Crystal record: Fr2Na3Br5 (C2/m)

The starting structure is a guess, made by putting other elements into another crystal's structure, with its cell estimated from like compounds, by learned potentials and a fit to DFT's volumes.

How was it computed?
We optimised the atoms and lattice with plane-wave HSE06 in our DFT code, keeping the symmetry. For comparison we relaxed it with r2SCAN (our DFT code) and the machine-learned potential PET-MAD-S 1.6.

Computing times, on virtual CPUs of a shared AMD EPYC server
Method | k-points | One run
HSE06 (our DFT code) | 6×6×6 | 49 s on 12 CPUs
r2SCAN (our DFT code) | 6×6×6 | 92 s on 2 CPUs
r2SCAN+rVV10 (VASP) | 6×6×6 | not given
PET-MAD-S 1.6 | n/a | under 1 s on 1 CPU
One run is the wall time to compute the 10-atom cell from scratch, at fixed geometry with those k-points, plus any analysis of its bands, orbitals and charges, which differs between methods.

The formation energy's elemental references include the Br2 molecule.

Where are the atoms?
Monoclinic, C2/m (No. 12), with a = 16.285 Å, b = 4.741 Å, c = 11.614 Å, β = 124.6°
Na 2a (0, 0, 0), 4i (0.6153, 0, 0.3773)
Br 2d (0, 1/2, 1/2), 4i (0.1874, 0, 0.3193), 4i (0.4265, 0, 0.0911)
Fr 4i (0.1751, 0, 0.7688)

Fr has 7 Br at 3.66 to 3.78 Å.

What does the calculation predict?
Property | HSE06 | r2SCAN | PET-MAD-S 1.6
Band gap (eV) | 4.87 | 4.39 | n/a
Formation energy (eV/atom) | −1.781 | −1.928 | −1.913
Volume per atom (Å³) | 36.90 | 36.25 | 36.19
Bulk modulus (GPa) | n/a | n/a | 15
Harmonic-mean electron mass (m_e) | n/a | 0.339 | n/a
Shear modulus (GPa) | n/a | n/a | 8

In HSE06 the gap is direct.

What is known of its stability?
At 0 K, PBEsol in our DFT code finds no imaginary vibration at the zone centre.